Relaxed structures from a DFT study of CF4 adsorbed on Ru(0001), with a full layer of H in fcc hollows

They can include metastable forms and reference structures, such as a clean host or a free molecule. Learned potentials proposed many of the starting structures, and made any amorphous part.

A slab (CF4H16Ru64), relaxed in r2SCAN+rVV10 with the first 32 atoms held:
85
Lattice="10.788 0 0 -5.394 9.3427 0 0 0 24" pbc="T T F"
Ru 0 1.557 5
Ru 2.697 1.557 5
Ru 5.394 1.557 5
Ru 8.091 1.557 5
Ru -1.349 3.893 5
Ru 1.349 3.893 5
Ru 4.045 3.893 5
Ru 6.743 3.893 5
Ru -2.697 6.229 5
Ru 0 6.229 5
Ru 2.697 6.229 5
Ru 5.394 6.229 5
Ru -4.045 8.564 5
Ru -1.349 8.564 5
Ru 1.349 8.564 5
Ru 4.045 8.564 5
Ru 1.349 0.779 7.126
Ru 4.045 0.779 7.126
Ru 6.743 0.779 7.126
Ru 9.44 0.779 7.126
Ru 0 3.114 7.126
Ru 2.697 3.114 7.126
Ru 5.394 3.114 7.126
Ru 8.091 3.114 7.126
Ru -1.349 5.45 7.126
Ru 1.349 5.45 7.126
Ru 4.045 5.45 7.126
Ru 6.743 5.45 7.126
Ru -2.697 7.786 7.126
Ru 0 7.786 7.126
Ru 2.697 7.786 7.126
Ru 5.394 7.786 7.126
Ru 0.005 1.555 9.233
Ru 2.702 1.555 9.232
Ru 5.399 1.555 9.232
Ru 8.096 1.555 9.232
Ru -1.343 3.89 9.232
Ru 1.354 3.89 9.232
Ru 4.051 3.89 9.232
Ru 6.747 3.89 9.232
Ru -2.692 6.226 9.232
Ru 0.005 6.226 9.232
Ru 2.702 6.226 9.232
Ru 5.399 6.225 9.231
Ru -4.04 8.561 9.232
Ru -1.343 8.562 9.232
Ru 1.354 8.562 9.232
Ru 4.05 8.561 9.232
Ru 1.358 0.775 11.335
Ru 4.052 0.775 11.337
Ru 6.751 0.774 11.338
Ru 9.446 0.775 11.335
Ru 0.008 3.11 11.338
Ru 2.704 3.109 11.337
Ru 5.402 3.11 11.338
Ru 8.099 3.109 11.337
Ru -1.341 5.446 11.337
Ru 1.356 5.446 11.337
Ru 4.054 5.446 11.337
Ru 6.75 5.446 11.337
Ru -2.689 7.781 11.338
Ru 0.008 7.781 11.337
Ru 2.705 7.781 11.338
Ru 5.402 7.779 11.335
H -1.337 2.333 12.373
H 1.358 2.332 12.373
H 4.055 2.33 12.374
H 6.753 2.33 12.374
H -2.687 4.665 12.372
H 0.01 4.665 12.373
H 2.708 4.665 12.372
H 5.404 4.666 12.374
H -4.032 7.001 12.373
H -1.339 7.002 12.373
H 1.359 7.002 12.373
H 4.053 7.001 12.373
H -5.384 9.337 12.356
H -2.685 9.334 12.373
H 0.01 9.338 12.372
H 2.706 9.335 12.373
F 1.137 0.554 14.973
F 9.764 0.643 14.978
F 5.374 8.07 14.972
C -5.362 9.317 15.416
F -5.359 9.314 16.739

A slab (CF4H16Ru64), relaxed in r2SCAN+rVV10 with the first 32 atoms held:
85
Lattice="10.788 0 0 -5.394 9.3427 0 0 0 24" pbc="T T F"
Ru 0 1.557 5
Ru 2.697 1.557 5
Ru 5.394 1.557 5
Ru 8.091 1.557 5
Ru -1.349 3.893 5
Ru 1.349 3.893 5
Ru 4.045 3.893 5
Ru 6.743 3.893 5
Ru -2.697 6.229 5
Ru 0 6.229 5
Ru 2.697 6.229 5
Ru 5.394 6.229 5
Ru -4.045 8.564 5
Ru -1.349 8.564 5
Ru 1.349 8.564 5
Ru 4.045 8.564 5
Ru 1.349 0.779 7.126
Ru 4.045 0.779 7.126
Ru 6.743 0.779 7.126
Ru 9.44 0.779 7.126
Ru 0 3.114 7.126
Ru 2.697 3.114 7.126
Ru 5.394 3.114 7.126
Ru 8.091 3.114 7.126
Ru -1.349 5.45 7.126
Ru 1.349 5.45 7.126
Ru 4.045 5.45 7.126
Ru 6.743 5.45 7.126
Ru -2.697 7.786 7.126
Ru 0 7.786 7.126
Ru 2.697 7.786 7.126
Ru 5.394 7.786 7.126
Ru 0.005 1.554 9.232
Ru 2.703 1.555 9.232
Ru 5.399 1.554 9.232
Ru 8.096 1.554 9.232
Ru -1.343 3.89 9.232
Ru 1.353 3.89 9.233
Ru 4.051 3.89 9.232
Ru 6.748 3.89 9.232
Ru -2.692 6.226 9.232
Ru 0.005 6.226 9.233
Ru 2.702 6.226 9.232
Ru 5.399 6.225 9.232
Ru -4.04 8.561 9.232
Ru -1.343 8.561 9.233
Ru 1.354 8.561 9.233
Ru 4.051 8.561 9.232
Ru 1.357 0.774 11.335
Ru 4.053 0.774 11.338
Ru 6.751 0.774 11.338
Ru 9.447 0.774 11.336
Ru 0.008 3.11 11.336
Ru 2.705 3.11 11.337
Ru 5.402 3.11 11.337
Ru 8.099 3.11 11.337
Ru -1.34 5.445 11.337
Ru 1.356 5.445 11.338
Ru 4.054 5.446 11.337
Ru 6.75 5.446 11.337
Ru -2.689 7.781 11.338
Ru 0.008 7.781 11.337
Ru 2.705 7.782 11.338
Ru 5.402 7.78 11.337
H -1.341 2.329 12.37
H 1.362 2.333 12.366
H 4.054 2.329 12.374
H 6.753 2.33 12.373
H -2.686 4.665 12.374
H 0.01 4.667 12.374
H 2.707 4.665 12.373
H 5.405 4.665 12.373
H -4.035 7.003 12.374
H -1.339 7.001 12.373
H 1.359 7.001 12.373
H 4.057 7.002 12.374
H -5.382 9.334 12.365
H -2.683 9.335 12.372
H 0.01 9.337 12.373
H 2.707 9.336 12.374
F 10.019 0.539 15.019
F 1.357 0.937 14.95
F -0.051 2.58 15
C 0.193 1.351 15.431
F 0.237 1.348 16.753

A slab (CF4H16Ru64), relaxed in rev-vdW-DF2 with the first 32 atoms held:
85
Lattice="10.8452 0 0 -5.4226 9.3922 0 0 0 24.1272" pbc="T T F"
Ru 0 1.565 5.027
Ru 2.711 1.565 5.027
Ru 5.423 1.565 5.027
Ru 8.134 1.565 5.027
Ru -1.356 3.914 5.027
Ru 1.356 3.914 5.027
Ru 4.066 3.914 5.027
Ru 6.779 3.914 5.027
Ru -2.711 6.262 5.027
Ru 0 6.262 5.027
Ru 2.711 6.262 5.027
Ru 5.423 6.262 5.027
Ru -4.066 8.609 5.027
Ru -1.356 8.609 5.027
Ru 1.356 8.609 5.027
Ru 4.066 8.609 5.027
Ru 1.356 0.783 7.164
Ru 4.066 0.783 7.164
Ru 6.779 0.783 7.164
Ru 9.49 0.783 7.164
Ru 0 3.131 7.164
Ru 2.711 3.131 7.164
Ru 5.423 3.131 7.164
Ru 8.134 3.131 7.164
Ru -1.356 5.479 7.164
Ru 1.356 5.479 7.164
Ru 4.066 5.479 7.164
Ru 6.779 5.479 7.164
Ru -2.711 7.827 7.164
Ru 0 7.827 7.164
Ru 2.711 7.827 7.164
Ru 5.423 7.827 7.164
Ru 0.005 1.562 9.281
Ru 2.716 1.563 9.281
Ru 5.428 1.563 9.281
Ru 8.139 1.563 9.281
Ru -1.351 3.91 9.28
Ru 1.361 3.91 9.28
Ru 4.072 3.911 9.281
Ru 6.783 3.911 9.281
Ru -2.707 6.259 9.28
Ru 0.005 6.259 9.28
Ru 2.717 6.259 9.28
Ru 5.428 6.259 9.281
Ru -4.062 8.607 9.281
Ru -1.351 8.607 9.28
Ru 1.361 8.607 9.28
Ru 4.072 8.607 9.281
Ru 1.363 0.779 11.396
Ru 4.074 0.779 11.396
Ru 6.785 0.779 11.396
Ru 9.496 0.779 11.396
Ru 0.007 3.127 11.396
Ru 2.718 3.127 11.396
Ru 5.429 3.127 11.396
Ru 8.141 3.127 11.396
Ru -1.349 5.475 11.394
Ru 1.363 5.475 11.394
Ru 4.074 5.475 11.396
Ru 6.785 5.475 11.396
Ru -2.704 7.823 11.396
Ru 0.007 7.823 11.394
Ru 2.718 7.823 11.396
Ru 5.43 7.823 11.396
H -1.346 2.344 12.441
H 1.364 2.344 12.441
H 4.076 2.343 12.44
H 6.788 2.343 12.44
H -2.702 4.691 12.44
H 0.009 4.689 12.436
H 2.721 4.691 12.441
H 5.432 4.691 12.44
H -4.057 7.039 12.441
H -1.348 7.04 12.436
H 1.366 7.04 12.436
H 4.075 7.039 12.441
H -5.413 9.387 12.441
H -2.701 9.386 12.441
H 0.009 9.388 12.441
H 2.72 9.386 12.441
F -1.088 5.623 15.19
F 1.094 5.626 15.19
F 0.001 7.514 15.189
C 0.002 6.255 15.635
F 0.003 6.255 16.97

A slab (CF4H16Ru64), relaxed in vdW-DF2 with the first 32 atoms held:
85
Lattice="11.1785 0 0 -5.5893 9.6809 0 0 0 24.8688" pbc="T T F"
Ru 0 1.613 5.181
Ru 2.795 1.613 5.181
Ru 5.589 1.613 5.181
Ru 8.384 1.613 5.181
Ru -1.398 4.034 5.181
Ru 1.398 4.034 5.181
Ru 4.191 4.034 5.181
Ru 6.987 4.034 5.181
Ru -2.795 6.455 5.181
Ru 0 6.455 5.181
Ru 2.795 6.455 5.181
Ru 5.589 6.455 5.181
Ru -4.191 8.874 5.181
Ru -1.398 8.874 5.181
Ru 1.398 8.874 5.181
Ru 4.191 8.874 5.181
Ru 1.398 0.807 7.384
Ru 4.191 0.807 7.384
Ru 6.987 0.807 7.384
Ru 9.782 0.807 7.384
Ru 0 3.227 7.384
Ru 2.795 3.227 7.384
Ru 5.589 3.227 7.384
Ru 8.384 3.227 7.384
Ru -1.398 5.647 7.384
Ru 1.398 5.647 7.384
Ru 4.191 5.647 7.384
Ru 6.987 5.647 7.384
Ru -2.795 8.068 7.384
Ru 0 8.068 7.384
Ru 2.795 8.068 7.384
Ru 5.589 8.068 7.384
Ru 0.006 1.61 9.566
Ru 2.8 1.61 9.566
Ru 5.595 1.61 9.566
Ru 8.39 1.61 9.566
Ru -1.392 4.03 9.566
Ru 1.403 4.03 9.566
Ru 4.197 4.031 9.566
Ru 6.992 4.03 9.566
Ru -2.789 6.451 9.566
Ru 0.006 6.451 9.565
Ru 2.801 6.451 9.566
Ru 5.595 6.451 9.566
Ru -4.186 8.871 9.566
Ru -1.392 8.871 9.566
Ru 1.403 8.871 9.566
Ru 4.198 8.871 9.566
Ru 1.404 0.803 11.747
Ru 4.199 0.803 11.747
Ru 6.993 0.803 11.747
Ru 9.788 0.803 11.747
Ru 0.007 3.223 11.746
Ru 2.801 3.224 11.747
Ru 5.596 3.223 11.746
Ru 8.391 3.224 11.747
Ru -1.392 5.643 11.744
Ru 1.405 5.643 11.744
Ru 4.198 5.644 11.747
Ru 6.994 5.644 11.747
Ru -2.788 8.064 11.747
Ru 0.007 8.065 11.744
Ru 2.801 8.064 11.747
Ru 5.596 8.064 11.747
H -1.391 2.418 12.769
H 1.403 2.418 12.769
H 4.198 2.416 12.768
H 6.993 2.416 12.768
H -2.789 4.836 12.769
H 0.006 4.835 12.763
H 2.802 4.837 12.769
H 5.596 4.838 12.768
H -4.185 7.257 12.769
H -1.392 7.258 12.764
H 1.405 7.258 12.764
H 4.197 7.257 12.769
H -5.583 9.677 12.769
H -2.788 9.676 12.769
H 0.007 9.678 12.77
H 2.8 9.676 12.769
F -1.098 5.764 15.527
F 1.109 5.757 15.525
F 0.011 7.671 15.532
C 0.007 6.396 15.979
F 0.008 6.391 17.328
